Relaxed point defects in ZnP2 (P43212)

Each is one defect in a periodic cell, named by the atoms that it adds and removes. Nearby atoms may have rearranged, and its site needn't be the most stable one. Unless it was free, the lattice is the bulk crystal's, which may come from another functional.

Cu in place of one Zn atom (CuP64Zn31, charge +1, atomic moments summing to 1.2 μB), relaxed in r2SCAN:
96
Lattice="10.1184 0 0 0 10.1184 0 0 0 18.4323" pbc="T T T"
Zn 8.277 0.798 0.945
Zn 3.216 5.849 0.938
Zn 8.276 5.859 0.94
Zn 3.203 0.811 0.966
P 1.531 4.16 1.09
P 6.588 4.152 1.082
P 1.519 9.226 1.126
P 6.593 9.217 1.081
P 7.499 2.594 2.297
P 4.969 5.013 2.313
P 10.025 5.022 2.302
P 2.442 7.64 2.294
P 7.516 7.661 2.288
P 4.967 10.076 2.312
P 2.381 2.586 2.35
P 10.041 10.114 2.371
P 4.065 3.44 3.511
P 9.183 3.394 3.479
P 4.078 8.499 3.507
P 9.141 8.507 3.534
Zn 5.756 1.745 3.68
Cu 0.691 1.765 3.71
Zn 0.701 6.804 3.681
Zn 5.769 6.81 3.677
Zn 8.411 4.319 5.524
Zn 3.317 4.354 5.537
Zn 3.32 9.404 5.538
Zn 8.373 9.418 5.544
P 1.619 0.951 5.638
P 6.678 0.977 5.698
P 1.623 6.038 5.696
P 6.7 6.025 5.685
P 0.062 0.084 6.879
P 5.115 0.069 6.896
P 2.474 2.586 6.884
P 7.544 2.6 6.923
P 0.062 5.132 6.897
P 5.124 5.134 6.884
P 2.491 7.66 6.925
P 7.55 7.657 6.92
P 0.934 3.502 8.112
P 5.982 3.513 8.121
P 0.925 8.574 8.113
P 5.988 8.568 8.122
Zn 4.279 1.822 8.263
Zn 9.345 1.825 8.269
Zn 4.289 6.881 8.267
Zn 9.348 6.885 8.269
Zn 1.839 4.266 10.153
Zn 6.893 4.272 10.16
Zn 1.832 9.333 10.153
Zn 6.896 9.33 10.158
P 3.521 0.916 10.298
P 8.585 0.912 10.3
P 3.526 5.97 10.297
P 8.584 5.974 10.297
P 0.085 0.041 11.532
P 5.143 0.044 11.527
P 2.616 2.476 11.503
P 7.675 2.475 11.5
P 0.085 5.099 11.527
P 5.143 5.104 11.533
P 2.613 7.535 11.497
P 7.674 7.535 11.502
P 0.987 1.613 12.726
P 6.045 1.613 12.724
P 0.987 6.671 12.722
P 6.046 6.674 12.727
Zn 4.358 3.31 12.893
Zn 9.415 3.309 12.891
Zn 4.353 8.372 12.892
Zn 9.416 8.368 12.892
Zn 1.745 0.711 14.754
Zn 6.803 0.708 14.754
Zn 1.746 5.768 14.754
Zn 6.807 5.768 14.753
P 3.444 4.082 14.915
P 8.502 4.077 14.917
P 3.442 9.14 14.93
P 8.501 9.14 14.917
P 2.57 2.459 16.142
P 7.632 2.453 16.144
P 5.009 4.987 16.111
P 10.067 4.986 16.113
P 7.635 7.514 16.142
P 5.002 10.048 16.131
P 10.064 10.047 16.114
P 2.574 7.515 16.155
P 9.2 1.551 17.346
P 4.141 6.602 17.348
P 9.191 6.602 17.345
P 4.126 1.558 17.357
Zn 0.781 3.242 17.489
Zn 5.836 3.238 17.483
Zn 0.768 8.304 17.497
Zn 5.842 8.29 17.487

Cu in place of one Zn atom (CuP64Zn31, atomic moments summing to 0.6 μB), relaxed in r2SCAN:
96
Lattice="10.1184 0 0 0 10.1184 0 0 0 18.4323" pbc="T T T"
Zn 3.227 0.812 0.941
Zn 8.281 0.812 0.949
Zn 3.22 5.833 0.944
Zn 8.291 5.84 0.952
P 1.537 4.14 1.088
P 6.592 4.144 1.087
P 1.531 9.23 1.127
P 6.6 9.215 1.083
P 2.398 2.559 2.305
P 7.498 2.59 2.303
P 4.971 5.009 2.319
P 10.026 4.998 2.323
P 2.445 7.634 2.29
P 7.533 7.664 2.291
P 4.971 10.074 2.31
P 10.059 0.016 2.372
P 4.054 3.435 3.504
P 9.17 3.392 3.512
P 4.075 8.504 3.512
P 9.158 8.519 3.542
Cu 0.718 1.786 3.68
Zn 5.749 1.752 3.674
Zn 0.699 6.792 3.675
Zn 5.771 6.809 3.672
Zn 8.394 4.342 5.523
Zn 3.31 4.351 5.532
Zn 3.288 9.427 5.535
P 1.573 0.964 5.633
Zn 8.369 9.424 5.552
P 6.668 0.985 5.699
P 1.621 6.048 5.702
P 6.685 6.039 5.694
P 0.043 0.08 6.894
P 5.1 0.079 6.89
P 2.456 2.582 6.882
P 7.539 2.61 6.923
P 0.055 5.145 6.898
P 5.109 5.144 6.885
P 2.482 7.676 6.931
P 7.539 7.667 6.926
P 0.923 3.51 8.112
P 5.971 3.52 8.118
P 0.917 8.585 8.131
P 5.977 8.582 8.124
Zn 4.265 1.828 8.257
Zn 9.339 1.826 8.268
Zn 4.279 6.891 8.267
Zn 9.341 6.892 8.271
Zn 1.836 4.271 10.148
Zn 6.892 4.273 10.153
Zn 1.833 9.333 10.157
Zn 6.894 9.334 10.153
P 3.522 0.918 10.3
P 8.585 0.916 10.302
P 3.529 5.972 10.299
P 8.586 5.975 10.3
P 0.086 0.045 11.535
P 5.146 0.048 11.531
P 2.615 2.479 11.502
P 7.675 2.479 11.501
P 0.088 5.1 11.532
P 5.147 5.102 11.534
P 2.618 7.535 11.498
P 7.676 7.537 11.5
P 0.988 1.615 12.729
P 6.048 1.616 12.729
P 0.99 6.673 12.725
P 6.048 6.674 12.727
Zn 4.358 3.312 12.891
Zn 9.415 3.311 12.892
Zn 4.355 8.369 12.889
Zn 9.417 8.368 12.888
Zn 1.749 0.706 14.753
Zn 6.808 0.703 14.754
Zn 1.747 5.766 14.757
Zn 6.807 5.764 14.755
P 3.444 4.077 14.915
P 8.503 4.072 14.92
P 3.443 9.13 14.919
P 8.505 9.131 14.915
P 2.578 2.448 16.14
P 7.639 2.443 16.146
P 5.013 4.977 16.113
P 10.073 4.976 16.112
P 7.643 7.504 16.145
P 5.015 10.034 16.108
P 10.073 10.036 16.107
P 2.579 7.509 16.157
P 4.142 1.537 17.337
P 9.209 1.536 17.341
P 4.145 6.595 17.35
P 9.2 6.594 17.35
Zn 0.786 3.233 17.493
Zn 5.841 3.229 17.49
Zn 0.776 8.299 17.499
Zn 5.846 8.289 17.487

Cu in place of one Zn atom (CuP128Zn63, charge -1), relaxed in r2SCAN:
192
Lattice="10.1184 10.1184 0 -10.1184 10.1184 0 0 0 18.4323" pbc="T T T"
Zn -1.825 5.832 0.946
Zn 3.22 5.821 0.94
Zn -1.832 10.902 0.944
Zn 3.239 10.899 0.941
Zn -1.831 15.964 0.943
Zn 3.231 15.975 0.946
Zn -6.917 10.929 0.96
Zn 8.323 10.903 0.967
P -3.519 4.144 1.1
P 1.541 4.137 1.104
P -8.603 9.222 1.101
P -3.525 9.208 1.093
P 1.543 9.203 1.094
P 6.609 9.209 1.089
P -3.524 14.265 1.093
P 1.54 14.269 1.093
P 2.369 2.549 2.336
P -0.098 4.997 2.32
P 4.968 5.006 2.325
P -2.616 7.637 2.282
P 2.446 7.631 2.284
P 7.507 7.639 2.286
P -5.15 10.077 2.32
P -0.084 10.069 2.324
P 4.982 10.069 2.321
P -2.622 12.696 2.288
P 2.448 12.697 2.283
P 7.522 12.703 2.296
P -0.082 15.136 2.327
P 4.976 15.137 2.324
P 2.436 17.767 2.279
P 10.062 10.131 2.379
P -0.926 3.381 3.519
P -6.058 8.511 3.515
P -0.989 8.497 3.514
P 4.071 8.5 3.513
P -6.082 13.553 3.5
P -0.993 13.564 3.514
P 4.074 13.562 3.514
P -0.986 18.641 3.504
Cu 0.697 1.748 3.663
Zn -4.362 6.822 3.679
Zn 0.697 6.777 3.66
Zn 5.768 6.799 3.665
Zn -4.381 11.879 3.676
Zn 0.705 11.87 3.671
Zn 5.783 11.867 3.667
Zn 0.696 16.951 3.675
Zn -1.726 4.338 5.503
Zn 3.308 4.337 5.54
Zn -1.756 9.414 5.538
Zn 3.317 9.41 5.542
Zn 8.396 9.423 5.538
Zn -6.849 9.455 5.53
Zn -1.752 14.477 5.542
Zn 3.311 14.478 5.538
P -8.542 11.145 5.624
P -3.437 6.045 5.698
P 1.615 6.045 5.7
P -3.452 11.11 5.7
P 1.617 11.109 5.701
P 6.683 11.109 5.703
P -3.444 16.173 5.704
P 1.617 16.176 5.7
P 0.064 0.096 6.878
P -2.569 2.618 6.93
P 2.475 2.597 6.917
P -5.009 5.144 6.891
P 0.045 5.139 6.892
P 5.105 5.141 6.89
P -7.632 7.684 6.929
P -2.578 7.672 6.933
P 2.481 7.67 6.93
P 7.545 7.678 6.931
P -5.022 10.2 6.887
P 0.046 10.201 6.889
P 5.111 10.204 6.891
P -2.581 12.733 6.932
P 2.484 12.734 6.932
P 0.049 15.265 6.891
P 0.921 3.518 8.12
P -4.148 8.582 8.122
P 0.914 8.579 8.123
P 5.974 8.577 8.124
P -4.15 13.636 8.125
P 0.913 13.639 8.123
P 5.979 13.638 8.121
P 0.915 18.705 8.12
Zn -0.77 1.823 8.266
Zn -5.845 6.889 8.27
Zn -0.781 6.88 8.27
Zn 4.278 6.883 8.274
Zn -5.861 11.946 8.269
Zn -0.785 11.946 8.273
Zn 4.285 11.947 8.273
Zn -0.776 17.015 8.275
Zn 1.824 4.269 10.148
Zn -3.233 4.274 10.153
Zn -8.294 9.333 10.151
Zn -3.238 9.331 10.154
Zn 1.826 9.335 10.154
Zn 6.888 9.338 10.152
Zn -3.234 14.395 10.152
Zn 1.826 14.397 10.154
P -1.538 5.972 10.306
P 3.518 5.971 10.308
P -6.599 11.031 10.309
P -1.541 11.031 10.307
P 3.522 11.033 10.306
P 8.584 11.033 10.303
P -1.538 16.093 10.306
P 3.521 16.093 10.306
P -2.441 2.481 11.499
P -4.976 5.106 11.54
P 0.084 5.105 11.539
P -7.503 7.541 11.501
P -2.444 7.539 11.5
P 2.616 7.54 11.501
P -10.034 10.165 11.54
P -4.977 10.164 11.542
P 0.082 10.165 11.54
P 5.143 10.165 11.54
P -7.503 12.599 11.502
P -2.444 12.6 11.5
P 2.616 12.6 11.5
P -4.976 15.224 11.54
P 0.083 15.225 11.541
P -2.443 17.66 11.5
P 0.99 1.616 12.731
P -4.069 6.675 12.732
P 0.989 6.676 12.731
P 6.049 6.677 12.73
P -4.069 11.735 12.731
P 0.99 11.735 12.73
P 6.052 11.735 12.73
P 0.99 16.795 12.732
Zn -0.705 3.311 12.893
Zn -5.766 8.369 12.894
Zn -0.708 8.369 12.893
Zn 4.353 8.37 12.893
Zn -5.767 13.43 12.892
Zn -0.707 13.43 12.892
Zn 4.355 13.43 12.892
Zn -0.706 18.492 12.893
Zn -3.309 5.765 14.758
Zn 1.746 5.767 14.76
Zn -8.371 10.829 14.761
Zn -3.317 10.825 14.76
Zn 1.749 10.825 14.758
Zn 6.812 10.83 14.76
Zn -3.313 15.886 14.759
Zn 1.749 15.887 14.76
P -1.616 4.07 14.918
P 3.441 4.072 14.917
P -6.677 9.13 14.918
P -1.618 9.13 14.918
P 3.444 9.128 14.92
P 8.503 9.132 14.918
P -1.618 14.187 14.918
P 3.443 14.189 14.917
P -0.046 4.977 16.109
P -2.484 7.505 16.149
P -5.111 10.041 16.11
P -0.048 10.037 16.108
P 5.015 10.037 16.107
P -7.542 12.567 16.149
P 2.578 12.564 16.149
P -5.107 15.097 16.108
P -0.049 15.097 16.107
P 5.013 15.095 16.107
P -2.48 17.624 16.147
P -0.045 20.157 16.108
P 2.577 7.504 16.152
P -2.485 12.564 16.151
P 7.642 12.564 16.153
P 2.575 17.625 16.151
P -0.909 1.541 17.347
P -5.974 6.599 17.34
P -0.918 6.597 17.342
P 4.145 6.599 17.346
P -5.983 11.658 17.349
P -0.916 11.659 17.342
P 4.149 11.661 17.339
P -0.913 16.72 17.341
Zn 0.787 3.242 17.51
Zn -4.28 8.297 17.494
Zn 0.779 8.291 17.496
Zn 5.845 8.295 17.498
Zn -4.287 13.35 17.497
Zn 0.782 13.354 17.495
Zn 5.85 13.358 17.5
Zn 0.784 18.422 17.507

One interstitial H atom (HP64Zn32, charge +1), loosely relaxed in r2SCAN:
97
Lattice="10.1184 0 0 0 10.1184 0 0 0 18.4323" pbc="T T T"
Zn 3.227 0.777 0.936
Zn 8.288 0.777 0.933
Zn 3.226 5.829 0.931
Zn 8.288 5.809 0.908
P 1.532 4.132 1.084
P 6.594 4.124 1.084
P 1.537 9.193 1.093
P 6.598 9.194 1.077
P 7.501 7.609 2.249
P 2.444 2.574 2.287
P 7.509 2.569 2.288
P 4.973 5 2.309
P 10.029 5.003 2.312
P 2.45 7.627 2.287
P 4.978 10.059 2.313
P 10.038 10.075 2.319
P 4.064 3.445 3.512
P 9.132 3.439 3.517
P 4.085 8.489 3.507
P 9.138 8.469 3.465
Zn 5.737 1.761 3.635
Zn 0.701 1.75 3.676
Zn 0.72 6.776 3.666
Zn 5.764 6.781 3.657
Zn 7.92 9.295 5.251
Zn 3.334 4.366 5.538
Zn 8.385 4.361 5.534
Zn 3.372 9.404 5.534
P 1.723 1.027 5.693
P 6.591 1.032 5.7
P 1.63 6.045 5.699
P 6.68 6.036 5.694
H 9.671 9.625 6.01
P 5.091 0.093 6.944
P 7.561 2.606 6.914
P 5.129 5.128 6.899
P 0.056 5.155 6.893
P 2.538 7.656 6.913
P 7.535 7.681 6.917
P 0.256 0.147 7.035
P 2.523 2.644 6.954
P 0.924 3.536 8.13
P 6.008 3.516 8.133
P 5.987 8.583 8.146
P 1.006 8.54 8.165
Zn 4.295 1.846 8.328
Zn 9.307 1.884 8.32
Zn 4.309 6.866 8.289
Zn 9.342 6.9 8.269
Zn 1.847 4.278 10.168
Zn 6.919 4.279 10.164
Zn 1.871 9.332 10.214
Zn 6.902 9.336 10.172
P 3.539 0.918 10.332
P 8.595 0.91 10.318
P 3.542 5.969 10.311
P 8.6 5.986 10.303
P 0.104 0.047 11.545
P 2.625 2.487 11.517
P 7.687 2.48 11.509
P 0.099 5.109 11.535
P 5.168 5.101 11.536
P 2.638 7.527 11.524
P 7.688 7.544 11.508
P 5.165 0.048 11.552
P 1 1.618 12.74
P 6.065 1.618 12.741
P 1 6.671 12.738
P 6.068 6.668 12.733
Zn 4.375 3.315 12.898
Zn 9.427 3.314 12.894
Zn 4.382 8.366 12.902
Zn 9.43 8.37 12.899
Zn 1.754 0.697 14.764
Zn 6.819 0.698 14.766
Zn 1.758 5.755 14.762
Zn 6.814 5.755 14.763
P 3.455 4.066 14.921
P 8.509 4.066 14.917
P 3.45 9.125 14.916
P 8.513 9.125 14.922
P 2.588 2.44 16.147
P 7.649 2.441 16.148
P 5.022 4.968 16.116
P 10.082 4.965 16.105
P 2.589 7.5 16.146
P 7.646 7.499 16.146
P 5.019 10.027 16.108
P 10.08 10.027 16.117
P 4.15 1.525 17.344
P 9.211 1.529 17.346
P 4.15 6.588 17.346
P 9.214 6.585 17.336
Zn 0.787 3.22 17.483
Zn 5.845 3.215 17.484
Zn 0.79 8.278 17.487
Zn 5.844 8.28 17.481

One interstitial H atom (HP64Zn32, charge -1), loosely relaxed in r2SCAN:
97
Lattice="10.1184 0 0 0 10.1184 0 0 0 18.4323" pbc="T T T"
Zn 3.271 0.769 0.946
Zn 8.168 0.756 0.887
Zn 3.224 5.854 0.959
Zn 8.29 5.866 0.965
H 0.661 1.298 1.131
P 1.553 4.147 1.1
P 6.604 4.156 1.083
P 1.626 9.182 1.057
P 6.577 9.166 1.109
P 0.034 0.263 2.014
P 2.477 2.577 2.298
P 7.498 2.573 2.267
P 4.993 5.041 2.317
P 10.049 5.018 2.319
P 2.427 7.622 2.319
P 4.995 10.062 2.342
P 7.532 7.627 2.356
P 9.127 3.45 3.498
P 4.095 3.471 3.509
P 4.064 8.497 3.526
P 9.133 8.508 3.509
Zn 0.706 1.765 3.681
Zn 5.768 1.756 3.68
Zn 0.619 6.835 3.7
Zn 5.76 6.82 3.678
Zn 3.312 4.363 5.535
Zn 8.368 4.363 5.53
Zn 3.307 9.417 5.542
Zn 8.38 9.38 5.512
P 1.601 0.985 5.703
P 6.682 0.986 5.709
P 1.611 6.052 5.699
P 6.669 6.053 5.71
P 0.037 0.081 6.904
P 5.105 0.091 6.899
P 2.477 2.614 6.925
P 7.54 2.62 6.934
P 0.048 5.145 6.896
P 5.102 5.149 6.904
P 2.475 7.676 6.936
P 7.53 7.677 6.942
P 0.92 3.529 8.13
P 5.976 3.529 8.136
P 0.912 8.584 8.139
P 5.969 8.587 8.139
Zn 4.275 1.838 8.269
Zn 9.339 1.836 8.271
Zn 4.273 6.899 8.275
Zn 9.332 6.892 8.269
Zn 1.831 4.284 10.159
Zn 6.887 4.282 10.164
Zn 1.826 9.34 10.164
Zn 6.889 9.344 10.16
P 3.517 0.925 10.302
P 8.583 0.926 10.308
P 3.523 5.984 10.309
P 8.58 5.983 10.304
P 0.081 0.053 11.547
P 5.136 0.052 11.533
P 2.608 2.484 11.508
P 7.668 2.484 11.509
P 0.082 5.11 11.536
P 5.14 5.113 11.546
P 2.608 7.542 11.511
P 7.672 7.546 11.505
P 0.984 1.619 12.744
P 6.038 1.615 12.729
P 0.982 6.673 12.738
P 6.042 6.686 12.734
Zn 4.35 3.315 12.898
Zn 9.413 3.319 12.892
Zn 4.35 8.38 12.894
Zn 9.411 8.373 12.899
Zn 6.791 0.696 14.75
Zn 1.731 0.711 14.783
Zn 1.733 5.756 14.767
Zn 6.794 5.78 14.763
P 3.428 4.066 14.924
P 8.497 4.104 14.9
P 3.435 9.143 14.914
P 8.493 9.131 14.92
P 7.602 2.471 16.09
P 4.996 4.986 16.107
P 10.062 4.974 16.125
P 2.565 7.51 16.128
P 5.007 10.034 16.114
P 10.045 10.05 16.123
P 2.565 2.449 16.171
P 7.625 7.513 16.157
P 4.15 1.545 17.346
P 9.126 1.56 17.315
P 4.118 6.6 17.338
P 9.195 6.606 17.352
Zn 0.749 3.21 17.535
Zn 5.841 3.244 17.485
Zn 0.785 8.299 17.496
Zn 5.82 8.286 17.51

One interstitial H atom (HP64Zn32, atomic moments summing to 0.5 μB), loosely relaxed in r2SCAN:
97
Lattice="10.1184 0 0 0 10.1184 0 0 0 18.4323" pbc="T T T"
Zn 3.268 0.793 0.945
Zn 8.17 0.765 0.87
Zn 3.232 5.842 0.946
Zn 8.296 5.843 0.948
P 1.607 9.196 1.049
P 1.545 4.138 1.098
P 6.611 4.139 1.079
P 6.56 9.171 1.101
H 0.345 1.265 1.288
P 0.007 0.122 2.158
P 2.484 2.591 2.307
P 7.511 2.569 2.282
P 4.999 5.027 2.31
P 10.043 5.014 2.324
P 2.445 7.638 2.29
P 7.517 7.63 2.306
P 4.98 10.069 2.345
P 9.138 3.443 3.513
P 4.103 3.47 3.517
P 4.066 8.5 3.53
P 9.088 8.489 3.538
Zn 0.741 1.786 3.711
Zn 5.771 1.753 3.686
Zn 0.674 6.84 3.669
Zn 5.76 6.809 3.681
Zn 3.313 4.373 5.538
Zn 8.369 4.361 5.538
Zn 8.366 9.427 5.543
Zn 3.313 9.419 5.552
P 1.619 0.987 5.715
P 6.678 0.998 5.713
P 1.611 6.065 5.693
P 6.675 6.055 5.706
P 0.043 0.093 6.903
P 5.104 0.096 6.9
P 2.48 2.627 6.927
P 7.54 2.626 6.938
P 0.047 5.153 6.887
P 5.103 5.157 6.899
P 2.474 7.681 6.935
P 7.536 7.684 6.932
P 0.92 3.54 8.127
P 5.974 3.537 8.132
P 0.912 8.591 8.136
P 5.974 8.594 8.133
Zn 4.275 1.846 8.274
Zn 9.34 1.846 8.278
Zn 4.275 6.903 8.277
Zn 9.335 6.896 8.27
Zn 1.834 4.291 10.159
Zn 6.888 4.284 10.163
Zn 1.829 9.342 10.165
Zn 6.893 9.347 10.16
P 3.519 0.926 10.3
P 8.586 0.928 10.307
P 3.528 5.987 10.308
P 8.579 5.983 10.299
P 0.083 0.053 11.543
P 5.138 0.052 11.53
P 2.612 2.49 11.501
P 7.669 2.486 11.506
P 0.081 5.113 11.531
P 5.143 5.113 11.544
P 2.611 7.545 11.508
P 7.673 7.547 11.5
P 0.988 1.625 12.731
P 6.04 1.616 12.727
P 0.984 6.676 12.731
P 6.046 6.686 12.731
Zn 4.353 3.314 12.894
Zn 9.416 3.32 12.884
Zn 4.355 8.379 12.889
Zn 9.413 8.372 12.892
Zn 6.799 0.699 14.746
Zn 1.745 0.708 14.756
Zn 1.744 5.761 14.755
Zn 6.801 5.772 14.755
P 3.435 4.067 14.92
P 8.503 4.094 14.901
P 3.443 9.138 14.913
P 8.495 9.127 14.915
P 7.615 2.467 16.102
P 5.003 4.981 16.105
P 10.07 4.976 16.115
P 2.574 7.509 16.131
P 5.012 10.034 16.111
P 10.06 10.042 16.103
P 2.571 2.445 16.156
P 7.633 7.507 16.152
P 4.15 1.543 17.341
P 9.156 1.547 17.308
P 4.128 6.595 17.337
P 9.2 6.599 17.348
Zn 0.763 3.22 17.505
Zn 5.841 3.238 17.48
Zn 0.783 8.294 17.477
Zn 5.825 8.28 17.49

One interstitial Li atom (LiP128Zn64, charge +1), relaxed in r2SCAN:
193
Lattice="10.1184 10.1184 0 -10.1184 10.1184 0 0 0 18.4323" pbc="T T T"
Zn -1.841 5.85 0.926
Zn 3.268 5.876 0.931
Zn 8.172 10.775 0.875
Zn -6.877 10.888 0.923
Zn -1.831 10.899 0.93
Zn 3.217 10.897 0.927
Zn -1.83 15.947 0.93
Zn 3.227 15.954 0.929
P -3.533 4.149 1.082
P 1.561 4.154 1.079
P 6.535 9.144 1.09
P -8.574 9.194 1.077
P -3.523 9.202 1.087
P 1.529 9.201 1.085
P -3.523 14.254 1.083
P 1.535 14.263 1.089
Li -0.255 2.434 1.28
P 2.459 2.574 2.278
P -0.09 5.019 2.322
P 4.976 5.002 2.32
P -2.621 7.633 2.281
P 2.429 7.632 2.28
P 7.494 7.615 2.288
P -5.146 10.068 2.318
P -0.089 10.07 2.317
P 4.946 10.056 2.323
P 10.024 10.061 2.293
P -2.617 12.691 2.281
P 2.438 12.691 2.278
P 7.482 12.688 2.272
P -0.09 15.127 2.32
P 4.969 15.127 2.325
P 2.443 17.752 2.284
P -0.998 3.441 3.53
P -6.053 8.501 3.512
P -1.001 8.505 3.51
P 4.051 8.489 3.52
P -6.046 13.562 3.523
P -0.997 13.56 3.514
P 4.063 13.554 3.51
P -1.013 18.629 3.508
Zn 0.728 1.717 3.707
Zn -4.36 6.805 3.671
Zn 0.697 6.827 3.686
Zn 5.751 6.797 3.682
Zn 5.733 11.84 3.68
Zn -4.352 11.857 3.671
Zn 0.697 11.865 3.67
Zn 0.696 16.926 3.668
Zn 3.312 4.362 5.549
Zn -6.795 9.409 5.546
Zn -1.747 9.419 5.544
Zn 3.307 9.421 5.546
Zn 8.367 9.419 5.548
Zn -1.747 14.474 5.544
Zn 3.31 14.475 5.543
Zn -1.755 4.364 5.583
P -3.446 6.053 5.697
P 1.618 6.051 5.699
P -8.492 11.098 5.712
P -3.442 11.109 5.699
P 1.615 11.111 5.696
P 6.675 11.106 5.698
P -3.443 16.165 5.701
P 1.614 16.17 5.695
P 0.044 0.081 6.891
P -2.582 2.608 6.935
P 2.485 2.616 6.93
P -5.013 5.142 6.888
P 0.052 5.146 6.894
P 5.106 5.143 6.892
P -7.635 7.673 6.926
P -2.575 7.675 6.928
P 2.483 7.676 6.929
P 7.541 7.674 6.927
P -5.009 10.201 6.891
P 0.047 10.204 6.888
P 5.105 10.202 6.889
P -2.577 12.732 6.93
P 2.482 12.733 6.928
P 0.047 15.262 6.889
P 0.917 3.52 8.121
P -4.143 8.578 8.121
P 0.916 8.583 8.12
P 5.974 8.581 8.12
P -4.143 13.639 8.122
P 0.915 13.64 8.119
P 5.971 13.641 8.123
P 0.917 18.698 8.12
Zn -0.78 1.829 8.279
Zn -5.84 6.887 8.278
Zn -0.781 6.892 8.28
Zn 4.279 6.888 8.278
Zn -5.835 11.946 8.278
Zn -0.78 11.947 8.278
Zn 4.276 11.947 8.278
Zn -0.781 17.006 8.277
Zn -8.285 9.334 10.15
Zn -3.225 9.335 10.15
Zn 1.831 14.395 10.149
Zn -3.228 4.277 10.152
Zn 1.834 4.276 10.151
Zn 1.832 9.336 10.15
Zn 6.891 9.336 10.15
Zn -3.225 14.395 10.151
P -1.536 5.971 10.303
P 3.526 5.971 10.304
P -6.593 11.029 10.302
P -1.533 11.031 10.305
P 3.525 11.032 10.306
P 8.584 11.03 10.304
P -1.533 16.091 10.306
P 3.524 16.089 10.305
P -2.44 2.479 11.496
P -4.972 5.104 11.536
P 0.087 5.103 11.531
P -7.498 7.539 11.497
P -2.44 7.538 11.497
P 2.62 7.54 11.494
P -10.03 10.163 11.533
P -4.97 10.163 11.533
P 0.09 10.165 11.535
P 5.148 10.164 11.535
P -7.499 12.596 11.494
P -2.438 12.599 11.497
P 2.619 12.6 11.497
P -4.969 15.223 11.533
P 0.089 15.223 11.536
P -2.441 17.659 11.497
P 0.995 1.613 12.724
P -4.064 6.673 12.726
P 0.995 6.674 12.719
P 6.054 6.673 12.726
P -4.062 11.731 12.724
P 0.996 11.734 12.727
P 6.056 11.732 12.728
P 0.998 16.789 12.728
Zn -0.696 3.307 12.877
Zn -5.755 8.368 12.88
Zn -0.697 8.369 12.881
Zn 4.362 8.368 12.88
Zn -5.752 13.424 12.872
Zn -0.697 13.427 12.884
Zn 4.361 13.427 12.883
Zn -0.694 18.485 12.88
Zn 1.756 5.762 14.74
Zn -8.364 10.804 14.741
Zn -3.305 15.873 14.749
Zn -3.316 5.76 14.755
Zn -3.307 10.816 14.753
Zn 1.746 10.817 14.754
Zn 6.808 10.816 14.756
Zn 1.75 15.871 14.755
P -1.616 4.064 14.906
P 3.451 4.065 14.898
P -6.67 9.116 14.911
P -1.613 9.121 14.911
P 3.443 9.124 14.906
P 8.51 9.125 14.915
P -1.612 14.18 14.913
P 3.444 14.177 14.913
P -0.052 4.99 16.085
P -2.485 7.502 16.143
P 2.574 7.501 16.135
P -5.102 10.025 16.101
P -0.047 10.029 16.104
P 5.01 10.028 16.101
P -7.521 12.546 16.116
P -2.48 12.556 16.143
P 2.575 12.557 16.145
P 7.634 12.569 16.146
P -5.103 15.084 16.095
P -0.044 15.085 16.105
P 5.011 15.085 16.105
P -2.475 17.615 16.142
P 2.58 17.613 16.141
P -0.036 20.139 16.107
P -0.922 1.527 17.33
P -5.972 6.591 17.336
P -0.917 6.599 17.335
P 4.143 6.587 17.316
P -5.966 11.648 17.331
P 4.142 11.648 17.336
P -0.913 11.651 17.337
P -0.912 16.706 17.338
Zn 0.834 3.265 17.401
Zn -4.279 8.284 17.493
Zn 0.782 8.288 17.487
Zn 5.83 8.269 17.457
Zn -4.273 13.343 17.485
Zn 0.781 13.343 17.494
Zn 5.828 13.342 17.489
Zn 0.788 18.386 17.488
